Relaxed structures from a DFT study of SiF3I adsorbed on Si-terminated MnP-type RhSi(011) (axes b < a < c)

They can include metastable forms and reference structures, such as a clean host or a free molecule. Learned potentials proposed many of the starting structures, and made any amorphous part.

A slab (F3IRh48Si49), relaxed in rev-vdW-DF2 with the first 48 atoms held:
101
Lattice="13.2151 0 0 -5.5688 11.9845 0 0 0 25" pbc="T T F"
Si 12.645 1.027 6
Si 5.431 1.414 6
Si 7.949 4.023 6
Si 0.735 4.41 6
Si 3.253 7.019 6
Si 9.255 7.406 6
Si -1.443 10.016 6
Si 4.559 10.403 6
Rh 10.353 0.718 6.726
Rh 1.421 2.201 6.726
Rh 5.657 3.714 6.726
Rh 9.94 5.197 6.726
Rh 0.961 6.71 6.726
Rh 5.244 8.194 6.726
Rh -3.735 9.707 6.726
Rh 0.548 11.19 6.726
Rh 3.475 0.243 6.992
Rh 7.711 1.756 6.992
Rh -1.221 3.239 6.992
Rh 3.015 4.752 6.992
Rh 7.298 6.235 6.992
Rh -1.681 7.748 6.992
Rh 2.602 9.231 6.992
Rh 6.838 10.744 6.992
Si 3.701 2.543 7.718
Si 9.702 2.93 7.718
Si -0.995 5.539 7.718
Si 5.006 5.926 7.718
Si 7.524 8.535 7.718
Si 0.31 8.922 7.718
Si 2.828 11.531 7.718
Si -4.386 11.918 7.718
Si 0.161 2.173 8.795
Si 6.162 2.559 8.795
Si 8.68 5.169 8.795
Si 1.466 5.556 8.795
Si 3.984 8.165 8.795
Si -3.23 8.552 8.795
Si -0.712 11.161 8.795
Si 5.289 11.548 8.795
Rh 6.848 0.35 9.521
Rh 11.084 1.863 9.521
Rh 2.152 3.346 9.521
Rh 6.388 4.859 9.521
Rh -2.544 6.343 9.521
Rh 1.692 7.856 9.521
Rh 5.975 9.339 9.521
Rh -3.004 10.852 9.521
Rh 4.224 1.397 9.729
Rh 8.443 2.92 9.733
Rh -0.473 4.391 9.731
Rh 3.747 5.913 9.73
Rh 8.047 7.388 9.732
Rh -0.952 8.908 9.726
Rh 3.345 10.385 9.733
Rh 7.57 11.909 9.729
Si 9.127 0.708 10.483
Si 1.929 1.088 10.482
Si 4.432 3.704 10.485
Si 10.45 4.081 10.488
Si -0.264 6.699 10.479
Si 5.752 7.076 10.485
Si 8.254 9.697 10.478
Si 1.035 10.075 10.519
Si -2.359 9.797 11.65
Si 5.631 0.472 11.66
Si 11.72 0.811 11.662
Si 0.932 3.473 11.664
Si 7.023 3.802 11.666
Si 9.452 6.465 11.663
Si 2.332 6.796 11.656
Si 4.748 9.461 11.66
Rh 3.328 0.186 12.265
Rh 7.725 1.59 12.274
Rh -1.367 3.18 12.273
Rh 3.029 4.587 12.268
Rh 7.151 6.174 12.267
Rh -1.665 7.585 12.259
Rh 2.45 9.173 12.273
Rh 6.848 10.578 12.258
Rh 0.728 1.182 12.509
Rh 5.029 2.649 12.506
Rh 9.249 4.179 12.512
Rh 0.331 5.646 12.502
Rh 4.551 7.17 12.511
Rh 8.855 8.643 12.499
Rh 4.164 11.641 12.503
Rh -0.149 10.18 12.601
Si 9.953 1.964 13.044
Si 2.725 2.359 13.05
Si 5.256 4.957 13.046
Si 0.572 7.943 13.026
Si 6.549 8.349 13.042
Si -4.147 10.951 13.02
Si 1.878 11.347 13.05
Si -1.97 5.357 13.057
I -1.262 10.584 15.46
F 0.529 7.884 16.218
F -1.986 7.513 16.547
Si -0.812 8.559 16.733
F -0.653 8.855 18.28

A slab (F3IRh48Si49), relaxed in rev-vdW-DF2 with the first 48 atoms held:
101
Lattice="13.2151 0 0 -5.5688 11.9845 0 0 0 25" pbc="T T F"
Si 12.645 1.027 6
Si 5.431 1.414 6
Si 7.949 4.023 6
Si 0.735 4.41 6
Si 3.253 7.019 6
Si 9.255 7.406 6
Si -1.443 10.016 6
Si 4.559 10.403 6
Rh 10.353 0.718 6.726
Rh 1.421 2.201 6.726
Rh 5.657 3.714 6.726
Rh 9.94 5.197 6.726
Rh 0.961 6.71 6.726
Rh 5.244 8.194 6.726
Rh -3.735 9.707 6.726
Rh 0.548 11.19 6.726
Rh 3.475 0.243 6.992
Rh 7.711 1.756 6.992
Rh -1.221 3.239 6.992
Rh 3.015 4.752 6.992
Rh 7.298 6.235 6.992
Rh -1.681 7.748 6.992
Rh 2.602 9.231 6.992
Rh 6.838 10.744 6.992
Si 3.701 2.543 7.718
Si 9.702 2.93 7.718
Si -0.995 5.539 7.718
Si 5.006 5.926 7.718
Si 7.524 8.535 7.718
Si 0.31 8.922 7.718
Si 2.828 11.531 7.718
Si -4.386 11.918 7.718
Si 0.161 2.173 8.795
Si 6.162 2.559 8.795
Si 8.68 5.169 8.795
Si 1.466 5.556 8.795
Si 3.984 8.165 8.795
Si -3.23 8.552 8.795
Si -0.712 11.161 8.795
Si 5.289 11.548 8.795
Rh 6.848 0.35 9.521
Rh 11.084 1.863 9.521
Rh 2.152 3.346 9.521
Rh 6.388 4.859 9.521
Rh -2.544 6.343 9.521
Rh 1.692 7.856 9.521
Rh 5.975 9.339 9.521
Rh -3.004 10.852 9.521
Rh 4.219 1.392 9.726
Rh 8.443 2.921 9.733
Rh -0.475 4.392 9.73
Rh 3.749 5.911 9.734
Rh 8.046 7.389 9.733
Rh -0.95 8.913 9.732
Rh 3.35 10.385 9.728
Rh 7.568 11.908 9.731
Si 9.129 0.709 10.483
Si 1.926 1.086 10.48
Si 4.44 3.684 10.521
Si 10.449 4.082 10.483
Si -0.266 6.7 10.485
Si 5.752 7.078 10.481
Si 8.252 9.698 10.487
Si 1.056 10.075 10.477
Si 5.616 0.491 11.65
Si 11.713 0.81 11.663
Si 0.924 3.477 11.659
Si 7.01 3.808 11.656
Si 9.444 6.473 11.665
Si 2.319 6.793 11.66
Si 4.753 9.474 11.66
Si -2.38 9.797 11.662
Rh 3.321 0.186 12.258
Rh 7.716 1.592 12.271
Rh -1.375 3.181 12.268
Rh 3.025 4.586 12.277
Rh 7.143 6.179 12.272
Rh -1.675 7.587 12.267
Rh 2.447 9.17 12.255
Rh 6.847 10.586 12.273
Rh 0.722 1.18 12.503
Rh 9.238 4.177 12.502
Rh 0.325 5.649 12.51
Rh 4.542 7.186 12.502
Rh 8.847 8.65 12.511
Rh -0.154 10.173 12.497
Rh 4.151 11.645 12.51
Rh 5.038 2.662 12.611
Si 9.949 1.967 13.047
Si 2.706 2.362 13.038
Si 5.239 4.995 13.041
Si -1.98 5.356 13.044
Si 0.552 7.959 13.041
Si 6.542 8.357 13.044
Si 1.847 11.337 13.028
Si -4.141 10.957 13.056
I 5.976 1.967 15.394
F 2.8 2.425 16.315
F 4.236 4.524 16.635
Si 4.224 2.946 16.783
F 4.404 2.585 18.313

A slab (F3IRh48Si49), relaxed in rev-vdW-DF2 with the first 48 atoms held:
101
Lattice="13.2151 0 0 -5.5688 11.9845 0 0 0 25" pbc="T T F"
Si 12.645 1.027 6
Si 5.431 1.414 6
Si 7.949 4.023 6
Si 0.735 4.41 6
Si 3.253 7.019 6
Si 9.255 7.406 6
Si -1.443 10.016 6
Si 4.559 10.403 6
Rh 10.353 0.718 6.726
Rh 1.421 2.201 6.726
Rh 5.657 3.714 6.726
Rh 9.94 5.197 6.726
Rh 0.961 6.71 6.726
Rh 5.244 8.194 6.726
Rh -3.735 9.707 6.726
Rh 0.548 11.19 6.726
Rh 3.475 0.243 6.992
Rh 7.711 1.756 6.992
Rh -1.221 3.239 6.992
Rh 3.015 4.752 6.992
Rh 7.298 6.235 6.992
Rh -1.681 7.748 6.992
Rh 2.602 9.231 6.992
Rh 6.838 10.744 6.992
Si 3.701 2.543 7.718
Si 9.702 2.93 7.718
Si -0.995 5.539 7.718
Si 5.006 5.926 7.718
Si 7.524 8.535 7.718
Si 0.31 8.922 7.718
Si 2.828 11.531 7.718
Si -4.386 11.918 7.718
Si 0.161 2.173 8.795
Si 6.162 2.559 8.795
Si 8.68 5.169 8.795
Si 1.466 5.556 8.795
Si 3.984 8.165 8.795
Si -3.23 8.552 8.795
Si -0.712 11.161 8.795
Si 5.289 11.548 8.795
Rh 6.848 0.35 9.521
Rh 11.084 1.863 9.521
Rh 2.152 3.346 9.521
Rh 6.388 4.859 9.521
Rh -2.544 6.343 9.521
Rh 1.692 7.856 9.521
Rh 5.975 9.339 9.521
Rh -3.004 10.852 9.521
Rh 4.223 1.397 9.733
Rh 8.443 2.92 9.733
Rh -0.473 4.391 9.731
Rh 3.747 5.913 9.73
Rh 8.047 7.388 9.732
Rh -0.952 8.907 9.726
Rh 3.344 10.385 9.734
Rh 7.57 11.908 9.728
Si 9.127 0.708 10.481
Si 1.929 1.087 10.483
Si 4.431 3.706 10.483
Si 10.45 4.08 10.487
Si -0.263 6.699 10.48
Si 5.752 7.076 10.485
Si 8.255 9.697 10.477
Si 1.033 10.073 10.521
Si 5.631 0.471 11.656
Si 11.721 0.812 11.66
Si 0.931 3.473 11.663
Si 7.023 3.802 11.665
Si 9.451 6.464 11.662
Si 2.328 6.797 11.659
Si 4.747 9.459 11.66
Si -2.358 9.794 11.65
Rh 3.325 0.178 12.271
Rh 7.726 1.591 12.272
Rh -1.368 3.18 12.273
Rh 3.028 4.588 12.268
Rh 7.149 6.173 12.267
Rh -1.667 7.584 12.258
Rh 2.448 9.17 12.277
Rh 6.848 10.578 12.255
Rh 0.728 1.181 12.509
Rh 5.027 2.647 12.502
Rh 9.249 4.178 12.511
Rh 0.33 5.646 12.502
Rh 4.55 7.17 12.51
Rh 8.854 8.641 12.497
Rh 4.167 11.641 12.502
Rh -0.145 10.184 12.611
Si 9.954 1.964 13.044
Si 2.724 2.361 13.047
Si 5.255 4.956 13.045
Si 0.565 7.943 13.037
Si 6.548 8.349 13.041
Si -4.149 10.947 13.028
Si 1.886 11.35 13.041
Si -1.97 5.356 13.056
I -1.168 10.738 15.397
F 0.581 8.043 16.305
F 1.879 10.226 16.645
Si 0.453 9.551 16.783
F 0.044 9.551 18.312

A slab (F3IRh48Si49), relaxed in rev-vdW-DF2 with the first 48 atoms held:
101
Lattice="13.2151 0 0 -5.5688 11.9845 0 0 0 25" pbc="T T F"
Si 12.645 1.027 6
Si 5.431 1.414 6
Si 7.949 4.023 6
Si 0.735 4.41 6
Si 3.253 7.019 6
Si 9.255 7.406 6
Si -1.443 10.016 6
Si 4.559 10.403 6
Rh 10.353 0.718 6.726
Rh 1.421 2.201 6.726
Rh 5.657 3.714 6.726
Rh 9.94 5.197 6.726
Rh 0.961 6.71 6.726
Rh 5.244 8.194 6.726
Rh -3.735 9.707 6.726
Rh 0.548 11.19 6.726
Rh 3.475 0.243 6.992
Rh 7.711 1.756 6.992
Rh -1.221 3.239 6.992
Rh 3.015 4.752 6.992
Rh 7.298 6.235 6.992
Rh -1.681 7.748 6.992
Rh 2.602 9.231 6.992
Rh 6.838 10.744 6.992
Si 3.701 2.543 7.718
Si 9.702 2.93 7.718
Si -0.995 5.539 7.718
Si 5.006 5.926 7.718
Si 7.524 8.535 7.718
Si 0.31 8.922 7.718
Si 2.828 11.531 7.718
Si -4.386 11.918 7.718
Si 0.161 2.173 8.795
Si 6.162 2.559 8.795
Si 8.68 5.169 8.795
Si 1.466 5.556 8.795
Si 3.984 8.165 8.795
Si -3.23 8.552 8.795
Si -0.712 11.161 8.795
Si 5.289 11.548 8.795
Rh 6.848 0.35 9.521
Rh 11.084 1.863 9.521
Rh 2.152 3.346 9.521
Rh 6.388 4.859 9.521
Rh -2.544 6.343 9.521
Rh 1.692 7.856 9.521
Rh 5.975 9.339 9.521
Rh -3.004 10.852 9.521
Rh 4.223 1.396 9.732
Rh 8.44 2.915 9.726
Rh -0.479 4.392 9.734
Rh 3.747 5.916 9.728
Rh 8.046 7.389 9.733
Rh -0.949 8.912 9.733
Rh 3.35 10.383 9.731
Rh 7.57 11.906 9.73
Si 9.129 0.707 10.48
Si 1.929 1.084 10.485
Si 4.432 3.705 10.477
Si 10.425 4.081 10.521
Si -0.265 6.7 10.481
Si 5.752 7.079 10.483
Si 8.255 9.698 10.483
Si 1.058 10.073 10.487
Si 7.034 3.802 11.65
Si 5.628 0.472 11.662
Si 11.72 0.805 11.659
Si 0.923 3.467 11.66
Si 9.455 6.464 11.656
Si 2.329 6.804 11.66
Si 4.755 9.465 11.663
Si -2.369 9.794 11.665
Rh 3.326 0.18 12.267
Rh 7.725 1.592 12.258
Rh -1.375 3.178 12.277
Rh 3.025 4.585 12.255
Rh 7.148 6.17 12.271
Rh -1.665 7.583 12.272
Rh 2.456 9.172 12.273
Rh 6.851 10.58 12.268
Rh 0.727 1.177 12.51
Rh 5.031 2.649 12.497
Rh 0.344 5.649 12.502
Rh 4.551 7.173 12.51
Rh 8.851 8.64 12.502
Rh -0.143 10.17 12.511
Rh 4.153 11.639 12.503
Rh 9.247 4.192 12.611
Si 9.957 1.95 13.038
Si 2.725 2.357 13.041
Si 5.243 4.955 13.028
Si -1.937 5.358 13.041
Si 0.562 7.956 13.044
Si 6.547 8.353 13.047
Si -4.137 10.948 13.045
Si 1.853 11.348 13.056
I 8.218 4.745 15.394
F 9.991 2.068 16.308
F -1.953 4.265 16.662
Si 9.843 3.573 16.789
F 9.424 3.566 18.315

A slab (F3IRh48Si49), relaxed in rev-vdW-DF2 with the first 48 atoms held:
101
Lattice="13.2151 0 0 -5.5688 11.9845 0 0 0 25" pbc="T T F"
Si 12.645 1.027 6
Si 5.431 1.414 6
Si 7.949 4.023 6
Si 0.735 4.41 6
Si 3.253 7.019 6
Si 9.255 7.406 6
Si -1.443 10.016 6
Si 4.559 10.403 6
Rh 10.353 0.718 6.726
Rh 1.421 2.201 6.726
Rh 5.657 3.714 6.726
Rh 9.94 5.197 6.726
Rh 0.961 6.71 6.726
Rh 5.244 8.194 6.726
Rh -3.735 9.707 6.726
Rh 0.548 11.19 6.726
Rh 3.475 0.243 6.992
Rh 7.711 1.756 6.992
Rh -1.221 3.239 6.992
Rh 3.015 4.752 6.992
Rh 7.298 6.235 6.992
Rh -1.681 7.748 6.992
Rh 2.602 9.231 6.992
Rh 6.838 10.744 6.992
Si 3.701 2.543 7.718
Si 9.702 2.93 7.718
Si -0.995 5.539 7.718
Si 5.006 5.926 7.718
Si 7.524 8.535 7.718
Si 0.31 8.922 7.718
Si 2.828 11.531 7.718
Si -4.386 11.918 7.718
Si 0.161 2.173 8.795
Si 6.162 2.559 8.795
Si 8.68 5.169 8.795
Si 1.466 5.556 8.795
Si 3.984 8.165 8.795
Si -3.23 8.552 8.795
Si -0.712 11.161 8.795
Si 5.289 11.548 8.795
Rh 6.848 0.35 9.521
Rh 11.084 1.863 9.521
Rh 2.152 3.346 9.521
Rh 6.388 4.859 9.521
Rh -2.544 6.343 9.521
Rh 1.692 7.856 9.521
Rh 5.975 9.339 9.521
Rh -3.004 10.852 9.521
Rh 4.223 1.397 9.729
Rh 8.441 2.919 9.731
Rh -0.476 4.389 9.726
Rh 3.746 5.917 9.729
Rh 8.043 7.388 9.73
Rh -0.947 8.907 9.733
Rh 3.35 10.385 9.733
Rh 7.569 11.909 9.732
Si 9.125 0.71 10.488
Si 1.929 1.085 10.478
Si 4.434 3.706 10.482
Si 10.446 4.082 10.479
Si -0.255 6.682 10.519
Si 5.751 7.078 10.485
Si 8.252 9.696 10.485
Si 1.056 10.073 10.483
Si 0.923 3.487 11.649
Si 5.625 0.484 11.662
Si 11.708 0.81 11.663
Si 7.016 3.807 11.663
Si 9.44 6.476 11.656
Si 2.315 6.804 11.66
Si 4.748 9.469 11.666
Si -2.376 9.791 11.66
Rh 3.32 0.181 12.258
Rh 7.72 1.598 12.273
Rh -1.375 3.184 12.259
Rh 3.026 4.595 12.265
Rh 7.144 6.178 12.268
Rh -1.669 7.585 12.272
Rh 2.446 9.174 12.273
Rh 6.845 10.585 12.267
Rh 0.72 1.187 12.499
Rh 5.025 2.656 12.509
Rh 9.241 4.177 12.502
Rh 4.543 7.175 12.506
Rh 8.844 8.647 12.511
Rh -0.153 10.18 12.503
Rh 4.152 11.647 12.512
Rh 0.34 5.653 12.603
Si 2.723 2.352 13.02
Si 5.251 4.964 13.049
Si -1.993 5.363 13.026
Si 0.544 7.983 13.05
Si 6.54 8.353 13.046
Si -4.143 10.955 13.042
Si 1.847 11.352 13.044
Si 9.948 1.969 13.057
I 1.181 4.812 15.452
F -2.012 5.348 16.23
F -1.322 2.902 16.56
Si -0.845 4.4 16.74
F -0.628 4.67 18.284
